Relaxed structures: P42/nmc Nb4O5(100) on P-4m2 AlInP2(100) [zincblende (110)]

2 cells of Nb4O5(100) on 3 of AlInP2(100), with [010] along [011]; the film is strained by +4.7% and +2.2% in the plane and −2.7% along its normal. The learned potential PET-MAD placed the film on the substrate, for up to three pairs of terminations. DFT then relaxed up to 6 Å on each side of the interface, with the rest of the substrate held and the rest of the film rigid, and the same atoms of each slab alone.

The strained slab of P42/nmc Nb4O5(100) alone (32 Nb and 40 O atoms), relaxed in r2SCAN+rVV10:
72
Lattice="3.9996 5.688 0 -7.9992 5.688 0 0 0 25.6" pbc="T T F"
O -2.413 5.026 7.037
O -6.412 7.87 7.037
Nb 2.451 4.118 7.432
Nb -1.549 6.962 7.432
Nb 0.116 0.995 7.62
Nb -3.884 3.839 7.62
O -1.168 2.118 8.525
O -5.168 4.962 8.525
O 0.742 4.541 8.642
Nb 0.985 6.687 8.595
O -3.258 7.385 8.642
Nb -3.015 9.531 8.595
Nb -1.314 4.195 9.239
Nb -5.313 7.039 9.239
O -3.229 3.093 9.304
O -7.228 5.937 9.304
O -1.002 6.335 9.299
O -5.001 9.179 9.299
O 1.787 6.177 10.497
O -2.213 9.021 10.497
Nb -0.198 1.626 10.555
Nb 1.381 3.897 10.553
Nb -4.198 4.47 10.555
Nb -2.618 6.741 10.553
O -3.344 3.188 11.934
Nb -1.394 4.179 11.911
O -7.343 6.032 11.934
O -1.111 6.362 11.935
Nb -5.393 7.023 11.911
O -5.111 9.206 11.935
O -1.126 2.147 12.395
O 0.602 4.613 12.393
O -5.125 4.991 12.395
Nb 0.908 6.81 12.427
O -3.398 7.457 12.393
Nb -3.091 9.654 12.427
Nb -0.256 0.82 13.776
Nb -4.256 3.664 13.776
Nb 2.132 4.229 13.776
O -2.308 4.828 13.777
Nb -1.868 7.073 13.776
O -6.308 7.672 13.777
Nb 0.903 6.816 15.081
Nb -3.096 9.66 15.081
O -1.111 2.111 15.187
O 0.643 4.614 15.191
O -5.111 4.955 15.187
O -3.357 7.458 15.191
O -3.336 3.165 15.595
Nb -1.363 4.157 15.644
O -7.336 6.009 15.595
O -1.092 6.36 15.593
Nb -5.363 7.001 15.644
O -5.091 9.204 15.593
O 1.918 6.094 16.938
O -2.082 8.938 16.938
Nb -0.166 1.606 17.063
Nb 1.43 3.88 17.065
Nb -4.166 4.45 17.063
Nb -2.57 6.724 17.065
Nb -1.362 4.157 18.227
Nb -5.361 7.001 18.227
O -3.406 3.108 18.347
O -7.406 5.952 18.347
O -1.055 6.443 18.349
O -5.055 9.287 18.349
Nb 0.904 6.819 18.392
Nb -3.095 9.663 18.392
O -1.274 2.104 18.725
O 0.601 4.768 18.721
O -5.273 4.949 18.725
O -3.399 7.612 18.721

The interface (15 Al, 15 In, 32 Nb, 40 O and 30 P atoms), relaxed in r2SCAN+rVV10:
132
Lattice="3.9996 5.688 0 -7.9992 5.688 0 0 0 44.8" pbc="T T F"
P -0.003 1.447 6.665
P -4.002 7.135 6.665
P -0.003 7.135 6.665
Al -2.002 2.474 7.339
Al -6.002 8.162 7.339
Al -2.002 8.162 7.339
In 0.002 0.021 8.79
In -3.998 5.709 8.79
In 0.002 5.709 8.79
P -2 4.163 8.957
P 2 4.163 8.957
P -2 9.851 8.957
P 0.001 1.526 10.877
Al -1.999 2.829 10.934
P -3.999 7.214 10.877
P 0.001 7.214 10.877
Al -5.998 8.517 10.934
Al -1.998 8.517 10.934
In 0 0 12.906
P -2 4.138 12.906
P 2 4.138 12.906
In -4 5.688 12.906
In 0 5.688 12.906
P -2 9.826 12.906
P 0 1.55 14.906
Al -2 2.844 14.906
Al 2 2.844 14.906
P -4 7.238 14.906
P 0 7.238 14.906
Al -2 8.532 14.906
In 0 0 16.906
P -2 4.138 16.906
P 2 4.138 16.906
In -4 5.688 16.906
In 0 5.688 16.906
P -2 9.826 16.906
P 0 1.55 18.905
Al -2 2.844 18.905
Al 2 2.844 18.905
P -4 7.238 18.905
P 0 7.238 18.905
Al -2 8.532 18.905
P -2.053 9.911 20.783
P -1.976 4.167 20.873
In -3.996 5.674 20.875
In 3.926 5.711 20.932
P 1.991 4.075 20.996
In 0.033 5.688 20.955
Al -2.015 8.55 22.663
Al -1.905 2.934 22.899
P -3.976 7.196 22.898
P 0.02 7.404 22.865
P -0.015 1.512 22.972
Al -5.993 8.492 23.08
P -2.148 9.865 24.632
In -3.628 5.425 24.67
P -1.541 4.1 24.925
In 3.7 5.812 25.111
P 2.365 3.633 25.286
In -0.548 7.456 25.327
Nb 0.733 5.109 26.738
O -4.053 6.172 26.668
Nb -3.383 8.38 26.655
Nb -1.816 2.22 26.77
Nb -5.705 4.883 26.913
O -0.118 3.303 27.144
Nb 3.435 5.129 28.021
O -0.896 5.766 28.089
O -6.628 6.196 28.142
Nb -0.57 7.918 28.055
O -4.889 8.625 28.091
O -2.671 3.334 28.178
O -2.629 7.568 28.495
O -0.903 1.459 28.589
Nb 1.1 2.518 28.601
O 1.429 4.726 28.627
Nb -2.907 5.405 28.616
O -4.856 4.309 28.667
O 0.238 7.382 29.904
Nb -4.132 7.957 29.945
O -3.797 10.276 29.882
Nb -1.73 2.837 29.987
Nb -0.147 5.115 29.96
Nb -5.723 5.695 29.996
O -0.869 1.533 31.338
Nb 1.077 2.562 31.305
O 1.375 4.747 31.335
Nb -2.918 5.409 31.298
O -2.618 7.601 31.326
O -4.867 4.382 31.351
O -2.648 3.359 31.807
Nb 3.386 5.178 31.838
O -0.92 5.825 31.804
O -6.647 6.203 31.807
Nb -0.614 8.022 31.838
O -4.92 8.669 31.804
Nb -1.778 2.032 33.188
O 0.169 3.196 33.188
Nb -5.778 4.876 33.188
Nb 0.61 5.442 33.187
O -3.83 6.04 33.188
Nb -3.39 8.286 33.187
Nb 3.381 5.184 34.492
Nb -0.619 8.028 34.492
O -2.633 3.323 34.598
O -0.879 5.826 34.602
O -6.633 6.167 34.598
O -4.879 8.67 34.602
O -0.858 1.534 35.006
O -4.858 4.377 35.006
O 1.386 4.729 35.004
O -2.613 7.573 35.004
Nb 1.115 2.525 35.055
Nb -2.885 5.369 35.055
O 0.396 7.306 36.349
O -3.603 10.15 36.349
Nb -1.688 2.818 36.474
Nb -0.092 5.092 36.476
Nb -5.688 5.662 36.474
Nb -4.092 7.936 36.476
Nb 1.116 2.525 37.639
Nb -2.884 5.369 37.639
O -0.929 1.476 37.758
O -4.928 4.32 37.758
O 1.422 4.811 37.76
Nb 3.382 5.187 37.803
O -2.577 7.655 37.76
Nb -0.618 8.031 37.803
O -2.796 3.317 38.136
O -0.921 5.98 38.132
O -6.795 6.161 38.136
O -4.921 8.824 38.132

The interface (15 Al, 15 In, 32 Nb, 40 O and 30 P atoms), relaxed in r2SCAN+rVV10:
132
Lattice="3.9996 5.688 0 -7.9992 5.688 0 0 0 46.08" pbc="T T F"
P -2.005 3.938 6.903
P 1.995 3.938 6.903
P -2.005 9.625 6.903
In -4.005 5.266 7.486
In -0.006 5.266 7.486
In -4.005 10.954 7.486
P 0 1.528 9.041
Al -1.999 2.82 8.992
P -4 7.216 9.041
P 0 7.216 9.041
Al -5.999 8.508 8.992
Al -1.999 8.508 8.992
P -1.998 4.105 11.034
P 2.001 4.105 11.034
P -1.999 9.793 11.034
In -3.997 5.67 11.082
In 0.002 5.67 11.082
In -3.997 11.358 11.082
P 0 1.55 13.05
Al -2 2.844 13.05
Al 2 2.844 13.05
P -4 7.238 13.05
P 0 7.238 13.05
Al -2 8.532 13.05
In 0 0 15.05
P -2 4.138 15.05
P 2 4.138 15.05
In -4 5.688 15.05
In 0 5.688 15.05
P -2 9.826 15.05
P 0 1.55 17.049
Al -2 2.844 17.049
Al 2 2.844 17.049
P -4 7.238 17.049
P 0 7.238 17.049
Al -2 8.532 17.049
In 0 0 19.049
P -2 4.138 19.049
P 2 4.138 19.049
In -4 5.688 19.049
In 0 5.688 19.049
P -2 9.826 19.049
P 0.001 1.544 21.014
Al -1.981 2.879 21.045
Al -2.002 8.47 21.014
Al 1.968 2.871 21.074
P -4.059 7.236 21.077
P 0.044 7.23 21.11
P -1.99 4.354 22.896
In -3.996 11.244 22.92
P -2.039 9.668 23.035
P 1.992 4.132 23.147
In -4.117 5.646 23.066
In 0.07 5.834 23.265
P -0.131 1.904 24.377
Al -2.027 3.152 24.904
Al -5.978 8.324 25.015
Al -2.124 8.264 24.987
P -4.068 6.888 25.327
P 0.107 7.44 25.417
O -2.055 4.53 26.089
O -2.03 9.459 26.281
Nb -4.168 4.385 26.6
O 1.574 2.612 26.739
O 3.587 5.138 26.725
Nb -0.128 1.31 26.759
Nb -1.331 4.163 27.897
Nb -5.268 7.061 27.893
Nb 0.994 7.311 27.87
Nb -2.977 10.203 27.907
O 0.32 5.329 28.053
O -3.639 8.248 28.111
Nb -4.133 4.385 29.206
O -2.189 5.355 29.307
O -0.445 7.859 29.256
O -6.219 8.202 29.349
Nb -0.228 1.516 29.417
O -4.468 10.677 29.354
O -0.456 3.529 29.825
Nb 1.505 4.566 29.806
O -4.426 6.411 29.763
O 1.8 6.744 29.821
Nb -2.486 7.443 29.785
O -2.151 9.613 29.772
O -3.216 3.671 31.12
O -7.177 6.5 31.13
Nb 0.302 7.179 31.147
Nb -1.312 4.86 31.164
Nb -5.3 7.707 31.164
Nb -3.691 9.992 31.163
O -0.444 3.544 32.529
Nb 1.514 4.573 32.499
O -4.444 6.388 32.529
O 1.826 6.772 32.531
Nb -2.486 7.417 32.499
O -2.173 9.616 32.531
Nb -0.164 1.505 33.029
Nb -4.164 4.349 33.029
O -2.198 5.374 32.998
O -0.47 7.841 32.995
O -6.198 8.218 32.998
O -4.47 10.685 32.995
Nb -1.341 4.055 34.368
O 0.597 5.226 34.374
Nb -5.341 6.899 34.368
Nb 1.047 7.455 34.367
O -3.403 8.07 34.374
Nb -2.952 10.299 34.367
Nb -0.117 1.47 35.719
Nb -4.116 4.314 35.719
O 3.522 5.015 35.731
O -2.222 5.37 35.732
O -0.477 7.859 35.731
O -6.222 8.214 35.732
O -0.448 3.54 36.218
Nb 1.525 4.559 36.236
O -4.448 6.384 36.218
O 1.83 6.77 36.214
Nb -2.475 7.403 36.236
O -2.17 9.614 36.214
O -3.001 3.521 37.602
Nb -1.311 4.735 37.61
O -7.001 6.364 37.602
Nb 0.442 7.223 37.606
Nb -5.311 7.579 37.61
Nb -3.557 10.066 37.606
Nb 1.282 4.739 38.856
Nb -2.718 7.583 38.856
O 1.481 6.614 39.149
O -2.519 9.458 39.149
O -0.423 3.958 39.176
O -4.423 6.801 39.176

The strained slab of P42/nmc Nb4O5(100) alone (32 Nb and 40 O atoms), relaxed in r2SCAN+rVV10:
72
Lattice="3.9996 5.688 0 -7.9992 5.688 0 0 0 25.92" pbc="T T F"
O -2.194 5.058 6.626
O -6.193 7.902 6.626
O -0.196 7.924 6.646
O -4.196 10.768 6.646
Nb 0.13 1.281 6.824
Nb -3.869 4.125 6.824
Nb -1.336 4.203 8.125
Nb -5.336 7.047 8.125
Nb 0.912 7.378 8.127
Nb -3.088 10.222 8.127
O 0.36 5.402 8.161
O -3.64 8.246 8.161
Nb -0.175 1.516 9.418
Nb -4.175 4.359 9.418
O -2.208 5.39 9.513
O -0.484 7.84 9.512
O -6.207 8.234 9.513
O -4.484 10.684 9.512
O -0.433 3.568 9.992
Nb 1.471 4.605 9.998
O -4.432 6.412 9.992
O 1.815 6.75 9.998
Nb -2.529 7.449 9.998
O -2.185 9.594 9.998
O -3.208 3.667 11.332
O -7.207 6.511 11.332
Nb -1.318 4.857 11.353
Nb 0.31 7.172 11.353
Nb -5.317 7.701 11.353
Nb -3.69 10.016 11.353
O -0.447 3.545 12.726
Nb 1.511 4.575 12.695
O -4.446 6.389 12.726
O 1.824 6.774 12.727
Nb -2.489 7.418 12.695
O -2.176 9.618 12.727
Nb -0.167 1.506 13.225
Nb -4.167 4.35 13.225
O -2.201 5.376 13.194
O -0.473 7.842 13.191
O -6.201 8.22 13.194
O -4.473 10.686 13.191
Nb -1.344 4.056 14.564
O 0.594 5.227 14.57
Nb -5.344 6.9 14.564
Nb 1.044 7.456 14.563
O -3.405 8.071 14.57
Nb -2.955 10.3 14.563
Nb -0.12 1.472 15.916
O 1.775 2.528 15.928
Nb -4.119 4.316 15.916
O 3.519 5.017 15.927
O -2.225 5.372 15.928
O -0.48 7.861 15.927
O -0.451 3.542 16.415
Nb 1.522 4.561 16.432
O -4.451 6.386 16.415
O 1.827 6.771 16.411
Nb -2.478 7.405 16.432
O -2.172 9.615 16.411
O -3.004 3.522 17.799
Nb -1.314 4.736 17.806
O -7.004 6.366 17.799
Nb 0.439 7.224 17.803
Nb -5.314 7.58 17.806
Nb -3.56 10.068 17.803
Nb 1.279 4.74 19.052
Nb -2.721 7.584 19.052
O 1.478 6.615 19.345
O -2.522 9.459 19.345
O -0.426 3.959 19.373
O -4.426 6.803 19.373
